Relaxed structures from a DFT study of self-trapped holes (a peroxide at charge +2) in amorphous InGaZnO4 (cooled at 3 K/ps)

They can include metastable forms and reference structures, such as a clean host or a free molecule. Learned potentials proposed many of the starting structures, and made any amorphous part.

A periodic cell (24 Ga, 24 In, 96 O and 24 Zn atoms, charge +2), relaxed in r2SCAN:
168
Lattice="12.9457 0 0 0 12.9457 0 0 0 12.9457" pbc="T T T"
Zn 3.329 8.1 0.013
Ga 4.504 12.185 0.016
O 8.153 12.841 0.031
Zn 3.493 4.865 0.074
O 2.377 6.349 0.058
In 11.201 8.287 0.096
Zn 0.994 2.376 0.262
O 5.185 7.915 0.325
O 12.54 6.648 0.49
In 1.483 10.329 0.714
Zn 11.636 11.327 0.721
O 5.197 4.229 0.811
O 9.525 7.377 0.763
Ga 9.571 0.631 0.969
Ga 12.153 4.869 0.984
O 12.313 9.53 1.344
In 4.211 2.264 1.418
Zn 7.212 2.564 1.493
In 6.334 5.837 1.457
O 7.74 9.961 1.5
Ga 9.566 3.82 1.629
Zn 6.002 9.133 1.613
In 1.299 6.814 1.913
O 2.453 8.705 1.859
O 4.2 11.919 1.899
O 10.581 12.361 1.877
Ga 8.733 8.468 1.972
O 0.921 1.938 2.098
O 7.907 4.465 2.143
O 9.128 2.021 2.206
O 0.699 4.86 2.171
O 0.954 11.623 2.183
O 7.165 7.551 2.33
O 3.698 0.28 2.414
O 11.048 4.432 2.42
Zn 1.723 0.345 2.631
O 5.894 2.074 2.686
O 3.186 3.445 3.025
O 3.148 6.349 3.019
Ga 1.309 3.411 3.087
Ga 11.926 9.152 3.108
O 10.015 9.015 3.224
O 12.872 7.614 3.364
Ga 3.33 8.159 3.432
O 4.98 9.007 3.351
O 5.75 5.651 3.559
Zn 4.539 10.935 3.658
Zn 11.116 12.134 3.665
Ga 4.029 4.91 3.791
Ga 5.833 0.895 4.057
Zn 1.053 11.233 4.1
In 7.755 4.76 4.203
O 12.183 10.586 4.201
O 5.955 12.033 4.234
Zn 9.317 1.715 4.279
Zn 11.461 4.381 4.306
In 6.556 7.688 4.357
O 0.187 3.381 4.579
O 8.5 6.664 4.568
O 1.25 0.233 4.672
O 2.939 10.977 4.793
O 9.541 3.61 4.867
Ga 9.381 9.649 4.867
O 11.042 0.742 4.981
O 7.534 1.136 4.991
O 2.37 8.11 4.959
O 9.482 11.509 4.958
O 4.353 1.335 5.084
O 7.549 9.459 5.073
In 0.435 7.108 5.295
Zn 7.515 11.848 5.294
O 11.44 5.995 5.419
O 3.968 4.477 5.596
In 0.107 1.664 5.675
Ga 9.815 6.792 5.846
O 6.788 4.187 5.856
In 2.985 12.866 5.939
Ga 3.892 2.745 6.218
O 10.118 8.589 6.164
O 5.957 7.457 6.317
Ga 10.438 12.433 6.31
Zn 6.883 2.327 6.403
In 2.232 9.63 6.392
Ga 9.499 3.849 6.745
O 0.4 8.649 6.691
O 2.285 1.955 6.763
O 0.934 5.7 6.752
In 5.475 5.462 6.853
O 11.53 11.191 7.052
O 11.253 3.561 7.243
O 9.17 5.622 7.156
In 7.012 9.166 7.156
O 7.567 11.314 7.178
O 1.852 11.519 7.246
Zn 12.056 5.34 7.342
O 5.256 2.486 7.492
O 8.334 2.753 7.639
O 9.873 0.531 7.686
O 12.816 1.109 7.717
O 3.33 8.427 7.708
In 11.584 9.117 7.69
O 4.278 12.766 7.738
Zn 5.957 11.928 7.883
In 2.129 6.688 8.037
O 3.832 5.533 8.227
O 11.433 7.017 8.224
In 0.005 11.97 8.336
Zn 11.103 1.965 8.371
O 7.939 8.101 8.634
O 5.717 9.983 8.695
In 1.633 1.787 8.791
O 6.41 5.35 8.81
Zn 3.072 11.739 8.88
Ga 5.023 1.432 9.027
In 8.337 6.064 9.02
Ga 4.288 8.9 9.19
Ga 7.745 2.891 9.339
O 10.271 9.589 9.344
O 0.096 10.061 9.259
In 9.198 12.486 9.352
Ga 4.833 5.726 9.726
O 1.508 12.682 9.683
O 6.064 12.919 9.745
O 3.432 1.683 9.824
O 1.362 3.492 9.94
O 1.891 7.389 9.922
Ga 11.252 6.964 10.014
Ga 8.653 9.07 10.021
O 3.341 10.238 10.015
O 11.252 12.414 10.02
O 8.683 4.263 10.132
O 6.138 2.599 10.178
O 11.365 2.629 10.213
Zn 1.617 9.339 10.229
O 8.602 1.393 10.266
O 5.013 7.535 10.312
O 8.148 11.008 10.345
Zn 6.057 10.993 10.384
O 12.393 5.607 10.526
O 9.491 6.978 10.596
Ga 12.704 3.812 10.752
In 11.59 10.414 10.769
Zn 3.09 3.154 10.971
O 4.396 4.685 11.147
O 12.057 8.226 11.152
Zn 11.721 0.866 11.298
In 9.619 2.97 11.527
O 7.583 8.838 11.547
Ga 1.383 12.535 11.538
In 6.862 0.976 11.602
In 0.845 6.849 11.614
Ga 6.222 7.655 11.747
O 0.6 1.184 11.786
Zn 6.165 4.026 11.852
O 1.754 8.886 12.173
O 0.041 11.328 12.19
O 6.965 5.991 12.276
Zn 8.954 6.101 12.299
O 5.813 11.078 12.284
O 10.267 10.243 12.474
O 2.736 11.837 12.544
O 7.581 2.807 12.58
O 12.79 3.807 12.593
In 8.106 10.777 12.584
O 10.573 1.528 12.699
O 5.107 0.967 12.812
O 2.851 3 12.916
O 9.996 4.538 12.916

A periodic cell (24 Ga, 24 In, 96 O and 24 Zn atoms, charge +2), relaxed in HSE06:
168
Lattice="12.9457 0 0 0 12.9457 0 0 0 12.9457" pbc="T T T"
Zn 3.32 8.09 0.032
Ga 4.497 12.187 0.004
O 8.157 12.833 0.009
Zn 3.505 4.868 0.061
O 2.369 6.341 0.069
In 11.212 8.285 0.1
Zn 1.006 2.389 0.264
O 5.184 7.952 0.308
O 12.55 6.649 0.508
O 9.534 7.39 0.748
In 1.477 10.322 0.706
Zn 11.621 11.311 0.721
O 5.205 4.246 0.816
Ga 9.563 0.629 0.961
Ga 12.178 4.873 1.005
O 12.303 9.523 1.348
In 4.211 2.265 1.41
Zn 7.217 2.562 1.506
In 6.365 5.819 1.469
O 7.749 9.943 1.473
Ga 9.571 3.815 1.626
Zn 6.006 9.127 1.621
In 1.308 6.811 1.929
O 2.446 8.698 1.865
O 4.18 11.961 1.886
O 10.581 12.373 1.87
Ga 8.739 8.464 1.966
O 0.931 1.951 2.102
O 9.127 2.021 2.197
O 7.917 4.456 2.169
O 0.703 4.868 2.202
O 0.977 11.597 2.185
O 7.173 7.543 2.33
O 3.666 0.292 2.362
O 11.05 4.431 2.411
Zn 1.696 0.34 2.624
O 5.878 2.057 2.667
O 3.191 3.458 3.022
O 3.146 6.358 3.048
Ga 1.319 3.41 3.1
Ga 11.927 9.146 3.11
O 10.017 9.001 3.221
O 12.887 7.622 3.375
Ga 3.329 8.167 3.439
O 4.977 9.013 3.352
O 5.759 5.652 3.558
Zn 4.518 10.954 3.645
Zn 11.079 12.122 3.67
Ga 4.036 4.914 3.795
Ga 5.843 0.898 4.055
Zn 1.048 11.232 4.104
In 7.767 4.767 4.218
O 12.173 10.586 4.187
O 5.973 12.036 4.155
Zn 9.306 1.723 4.283
Zn 11.474 4.385 4.302
In 6.561 7.681 4.348
O 0.184 3.353 4.582
O 8.502 6.659 4.582
O 1.247 0.228 4.676
O 2.943 10.987 4.815
O 9.543 3.616 4.878
Ga 9.392 9.628 4.869
O 11.024 0.728 4.998
O 7.523 1.161 4.979
O 2.366 8.141 4.96
O 9.479 11.488 4.972
O 4.357 1.311 5.086
O 7.563 9.429 5.059
Zn 7.489 11.764 5.238
In 0.44 7.146 5.307
O 11.454 6.002 5.415
O 3.994 4.459 5.594
In 0.093 1.638 5.663
Ga 9.828 6.789 5.847
O 6.802 4.212 5.867
In 2.973 12.867 5.948
Ga 3.906 2.726 6.214
O 10.139 8.58 6.16
O 5.945 7.457 6.296
Ga 10.418 12.425 6.328
Zn 6.9 2.345 6.403
In 2.235 9.636 6.406
O 0.382 8.703 6.661
O 2.296 1.948 6.762
Ga 9.509 3.859 6.753
In 5.477 5.469 6.848
O 0.947 5.749 6.755
In 6.987 9.149 7.147
O 11.516 11.197 7.08
O 7.488 11.261 7.112
O 9.195 5.63 7.167
O 1.839 11.519 7.246
O 11.255 3.575 7.256
Zn 12.07 5.353 7.333
O 5.266 2.464 7.483
O 8.347 2.763 7.646
O 9.87 0.515 7.715
O 12.822 1.106 7.704
O 3.317 8.43 7.721
In 11.586 9.121 7.694
O 4.261 12.759 7.738
Zn 5.933 11.908 7.892
In 2.149 6.682 8.054
O 3.847 5.543 8.225
O 11.469 7.03 8.235
In 0.006 11.967 8.337
Zn 11.118 1.973 8.369
O 7.955 8.106 8.606
O 5.719 9.965 8.713
In 1.635 1.788 8.775
O 6.415 5.379 8.797
Zn 3.05 11.747 8.886
Ga 5.024 1.424 9.019
In 8.341 6.068 9.013
Ga 4.283 8.902 9.2
Ga 7.741 2.89 9.339
O 0.088 10.071 9.268
O 10.292 9.559 9.362
In 9.235 12.524 9.414
Ga 4.846 5.731 9.723
O 1.488 12.697 9.686
O 6.067 12.92 9.736
O 3.43 1.69 9.798
O 1.342 3.462 9.946
O 1.874 7.374 9.929
Ga 11.261 6.968 10.017
Ga 8.651 9.082 9.993
O 3.322 10.232 10.001
O 8.66 4.264 10.136
O 11.262 12.414 10.051
O 6.138 2.591 10.168
O 11.356 2.64 10.223
Zn 1.609 9.326 10.232
O 8.592 1.405 10.28
O 5.014 7.534 10.314
O 8.175 11.02 10.33
Zn 6.082 10.999 10.384
O 12.4 5.614 10.548
O 9.498 6.955 10.576
Ga 12.697 3.818 10.764
In 11.592 10.409 10.775
Zn 3.092 3.145 10.963
O 4.403 4.683 11.135
O 12.057 8.221 11.168
Zn 11.729 0.89 11.315
In 9.601 2.976 11.527
O 7.575 8.853 11.509
Ga 1.375 12.523 11.54
In 6.849 0.981 11.604
In 0.845 6.854 11.629
Ga 6.221 7.668 11.75
O 0.6 1.162 11.827
Zn 6.166 4.032 11.86
O 1.745 8.878 12.182
O 0.041 11.314 12.194
O 6.963 6.012 12.295
Zn 8.956 6.107 12.288
O 5.822 11.099 12.278
O 10.27 10.24 12.469
O 2.736 11.815 12.524
O 7.564 2.798 12.582
O 12.782 3.81 12.605
In 8.11 10.774 12.574
O 10.545 1.535 12.69
O 5.097 0.967 12.796
O 2.865 3.004 12.912
O 9.962 4.527 12.913

A periodic cell (24 Ga, 24 In, 96 O and 24 Zn atoms, charge +1, net moment 1 μB), relaxed in r2SCAN:
168
Lattice="12.9457 0 0 0 12.9457 0 0 0 12.9457" pbc="T T T"
O 10.01 4.545 0.001
Zn 3.367 7.995 0.042
O 5.2 0.938 0.134
Zn 3.465 4.852 0.071
O 2.332 6.321 0.086
In 11.188 8.365 0.128
Ga 4.643 12.117 0.117
O 8.306 12.848 0.062
Zn 0.979 2.4 0.264
O 5.215 7.845 0.357
O 12.496 6.67 0.509
In 1.99 10.409 0.744
O 5.172 4.26 0.822
O 9.505 7.411 0.765
Ga 9.715 0.625 0.985
Ga 12.104 4.886 0.976
Zn 12.209 11.496 0.976
O 12.338 9.544 1.37
O 7.65 9.976 1.428
O 4.374 10.803 1.423
In 4.2 2.313 1.49
Zn 7.206 2.51 1.503
In 6.3 5.889 1.451
Zn 5.798 9.337 1.618
Ga 9.539 3.817 1.655
In 1.238 6.842 1.943
Ga 8.645 8.508 1.929
O 2.431 8.648 1.932
O 10.792 12.395 1.862
O 0.782 1.971 2.098
O 7.88 4.464 2.134
O 1.034 11.675 2.08
O 9.146 1.998 2.217
O 0.65 4.882 2.173
O 7.125 7.572 2.342
O 11.022 4.435 2.437
O 3.616 0.462 2.576
Zn 1.687 0.447 2.689
O 5.904 2.19 2.778
Ga 1.236 3.434 3.088
O 3.114 3.45 3.057
O 3.089 6.319 3.061
Ga 11.881 9.139 3.089
O 9.966 9.026 3.188
O 12.802 7.596 3.405
Zn 4.41 11.008 3.415
Ga 3.327 8.114 3.497
O 4.952 8.951 3.491
O 5.716 5.634 3.565
Zn 11.041 12.121 3.7
Ga 3.996 4.902 3.808
Ga 5.851 0.894 4.045
Zn 1.026 11.225 4.041
O 5.922 12.021 4.016
In 7.7 4.751 4.19
O 12.179 10.593 4.159
Zn 9.275 1.711 4.285
Zn 11.407 4.383 4.324
In 6.509 7.685 4.349
O 0.139 3.387 4.599
O 8.46 6.643 4.598
O 1.169 0.231 4.654
O 2.891 10.979 4.701
Ga 9.374 9.609 4.85
O 9.496 3.601 4.883
O 9.454 11.482 4.931
O 10.981 0.736 5.009
O 7.506 1.116 5.005
O 4.317 1.296 5.033
O 2.327 8.065 5.003
O 7.542 9.446 5.04
Zn 7.404 11.639 5.135
In 0.386 7.098 5.329
O 11.403 5.979 5.451
O 3.972 4.45 5.609
In 0.031 1.663 5.678
O 6.806 4.179 5.889
Ga 9.774 6.773 5.87
In 2.925 12.84 5.895
Ga 3.872 2.711 6.192
O 10.102 8.574 6.165
O 5.968 7.427 6.337
Ga 10.348 12.42 6.323
Zn 6.887 2.309 6.416
In 2.204 9.622 6.37
O 2.263 1.937 6.734
O 0.361 8.668 6.691
Ga 9.445 3.841 6.762
O 0.901 5.704 6.798
In 5.473 5.442 6.875
O 7.5 11.266 7.048
O 11.459 11.198 7.082
O 11.214 3.553 7.233
O 9.153 5.612 7.197
In 7.007 9.131 7.156
O 1.794 11.502 7.201
Zn 12.017 5.332 7.376
O 5.234 2.466 7.465
O 4.216 12.72 7.642
O 9.849 0.555 7.696
O 12.802 1.112 7.719
O 8.3 2.744 7.691
O 3.291 8.445 7.727
In 11.566 9.118 7.704
Zn 5.926 11.966 7.725
In 2.107 6.7 8.069
O 3.82 5.548 8.238
O 11.419 7.015 8.237
In 12.923 11.969 8.34
Zn 11.102 1.979 8.379
O 7.975 8.101 8.637
O 5.691 9.971 8.641
In 1.644 1.787 8.772
O 6.395 5.342 8.842
Zn 3.057 11.714 8.828
Ga 5.058 1.456 9.027
In 8.325 6.058 9.061
Ga 4.274 8.911 9.202
O 0.114 10.086 9.288
Ga 7.739 2.861 9.406
O 10.363 9.489 9.408
In 9.229 12.543 9.389
O 6.197 0.032 9.5
O 1.524 12.7 9.645
Ga 4.814 5.732 9.745
O 3.453 1.682 9.808
O 1.363 3.494 9.922
Ga 11.257 7.034 10.033
O 1.89 7.399 9.963
Ga 8.712 9.04 10.049
O 3.338 10.263 10.016
O 11.283 12.437 10.03
O 6.13 2.568 10.25
O 11.364 2.649 10.214
O 8.675 4.253 10.168
Zn 6.199 11.042 10.185
O 8.609 1.392 10.343
O 4.995 7.54 10.325
Zn 1.62 9.357 10.283
O 8.235 10.992 10.257
O 12.383 5.633 10.515
O 9.488 6.996 10.623
Ga 12.705 3.84 10.74
In 11.635 10.449 10.837
Zn 3.077 3.138 10.976
O 4.38 4.675 11.156
O 12.112 8.239 11.194
Zn 11.763 0.893 11.298
O 7.505 8.898 11.491
Ga 1.45 12.577 11.508
In 9.623 2.968 11.567
In 0.823 6.859 11.647
In 6.859 0.867 11.68
O 0.645 1.223 11.755
Ga 6.228 7.643 11.754
Zn 6.161 4.007 11.885
O 6.081 11.568 12.004
O 1.876 8.927 12.218
O 0.172 11.35 12.179
O 6.981 5.978 12.257
Zn 8.967 6.115 12.334
O 10.206 10.153 12.366
In 8.169 10.8 12.549
O 2.861 12.021 12.522
O 7.58 2.771 12.603
O 12.814 3.859 12.581
O 10.671 1.588 12.728
O 2.853 2.978 12.925

A periodic cell (24 Ga, 24 In, 96 O and 24 Zn atoms, charge +1, net moment 1 μB), relaxed in HSE06:
168
Lattice="12.9457 0 0 0 12.9457 0 0 0 12.9457" pbc="T T T"
O 9.982 4.534 -0.001
Zn 3.477 4.862 0.044
O 5.186 0.936 0.113
O 2.321 6.318 0.093
Zn 3.362 7.982 0.056
In 11.187 8.367 0.123
Ga 4.643 12.115 0.099
O 8.31 12.835 0.062
Zn 0.99 2.42 0.256
O 5.218 7.857 0.349
O 12.504 6.676 0.522
O 9.51 7.422 0.75
O 5.178 4.279 0.818
In 2.038 10.413 0.751
Ga 9.717 0.619 0.982
Ga 12.125 4.894 0.992
Zn 12.22 11.473 0.982
O 12.303 9.53 1.377
O 7.652 9.952 1.405
O 4.364 10.808 1.412
In 4.207 2.333 1.466
Zn 7.224 2.5 1.523
In 6.325 5.873 1.459
Zn 5.793 9.338 1.606
Ga 9.545 3.817 1.654
Ga 8.647 8.497 1.928
O 2.437 8.641 1.94
O 10.805 12.405 1.858
In 1.242 6.846 1.956
O 0.772 2.003 2.091
O 1.047 11.647 2.073
O 9.154 1.999 2.211
O 7.888 4.451 2.162
O 0.65 4.897 2.201
O 7.141 7.549 2.347
O 11.025 4.439 2.43
O 3.561 0.489 2.511
Zn 1.61 0.45 2.677
O 5.883 2.158 2.749
O 3.119 3.461 3.047
Ga 1.244 3.442 3.096
O 3.079 6.323 3.097
Ga 11.873 9.129 3.094
O 9.961 9.011 3.194
O 12.82 7.606 3.418
Zn 4.413 10.997 3.42
Ga 3.326 8.115 3.509
O 4.956 8.942 3.485
O 5.721 5.628 3.562
Zn 11.017 12.106 3.7
Ga 3.999 4.902 3.815
Zn 1.027 11.217 4.039
O 5.926 12.033 3.98
Ga 5.854 0.904 4.056
O 12.175 10.591 4.145
In 7.711 4.761 4.206
Zn 9.271 1.723 4.291
Zn 11.42 4.391 4.32
In 6.513 7.676 4.34
O 0.139 3.363 4.601
O 8.463 6.64 4.618
O 1.165 0.228 4.652
O 2.894 10.986 4.713
O 9.5 3.612 4.896
Ga 9.38 9.595 4.857
O 9.448 11.466 4.944
O 10.97 0.723 5.019
O 7.494 1.161 4.994
O 4.316 1.285 5.035
O 2.326 8.097 5.01
O 7.551 9.417 5.03
Zn 7.379 11.568 5.094
In 0.393 7.132 5.342
O 11.417 5.988 5.449
O 3.992 4.432 5.611
In 0.024 1.642 5.667
O 6.815 4.21 5.901
Ga 9.787 6.772 5.875
In 2.918 12.841 5.894
Ga 3.883 2.693 6.194
O 10.117 8.568 6.164
O 5.952 7.431 6.316
Ga 10.337 12.415 6.332
Zn 6.899 2.338 6.423
In 2.2 9.63 6.387
O 2.269 1.932 6.734
O 0.342 8.716 6.663
Ga 9.459 3.852 6.772
O 0.915 5.753 6.804
In 5.469 5.454 6.87
O 7.433 11.222 7
O 11.445 11.203 7.106
O 11.219 3.567 7.248
O 9.178 5.62 7.211
In 6.98 9.116 7.154
O 1.775 11.506 7.193
Zn 12.032 5.346 7.369
O 5.24 2.45 7.465
O 4.193 12.704 7.627
O 9.845 0.541 7.712
O 12.804 1.109 7.703
O 8.313 2.759 7.7
O 3.274 8.453 7.743
In 11.565 9.124 7.707
Zn 5.901 11.951 7.73
In 2.121 6.703 8.092
O 3.831 5.566 8.238
O 11.454 7.03 8.244
In 12.921 11.968 8.339
Zn 11.114 1.985 8.376
O 7.984 8.104 8.616
O 5.691 9.956 8.656
In 1.644 1.786 8.756
O 6.398 5.375 8.829
Zn 3.034 11.724 8.827
Ga 5.062 1.457 9.029
In 8.327 6.058 9.055
Ga 4.266 8.918 9.213
O 0.107 10.097 9.296
Ga 7.741 2.85 9.41
O 10.376 9.467 9.418
In 9.256 12.562 9.423
O 6.185 0.026 9.485
O 1.505 12.716 9.645
Ga 4.825 5.744 9.742
O 3.449 1.69 9.781
O 1.34 3.467 9.922
Ga 11.264 7.04 10.032
O 1.878 7.394 9.976
Ga 8.71 9.047 10.026
O 3.322 10.265 10.006
O 11.287 12.44 10.043
O 6.135 2.555 10.249
O 11.353 2.661 10.222
O 8.65 4.25 10.177
O 8.255 11 10.242
Zn 6.225 11.05 10.182
O 4.993 7.544 10.332
Zn 1.613 9.356 10.297
O 8.598 1.388 10.355
O 12.391 5.641 10.528
O 9.494 6.976 10.601
Ga 12.695 3.848 10.746
In 11.631 10.451 10.836
Zn 3.075 3.136 10.958
O 4.388 4.674 11.138
O 12.112 8.236 11.205
Zn 11.769 0.911 11.307
O 7.502 8.905 11.463
Ga 1.437 12.567 11.508
In 9.607 2.971 11.57
In 6.861 0.868 11.698
In 0.818 6.869 11.661
O 0.645 1.206 11.786
Ga 6.232 7.652 11.758
Zn 6.169 4.01 11.886
O 6.093 11.574 12.003
O 1.882 8.938 12.236
O 0.159 11.347 12.168
O 6.981 5.992 12.27
Zn 8.971 6.118 12.323
O 10.202 10.147 12.351
In 8.177 10.793 12.543
O 2.862 12.011 12.504
O 7.569 2.76 12.609
O 12.802 3.868 12.586
O 10.643 1.589 12.716
O 2.864 2.991 12.913
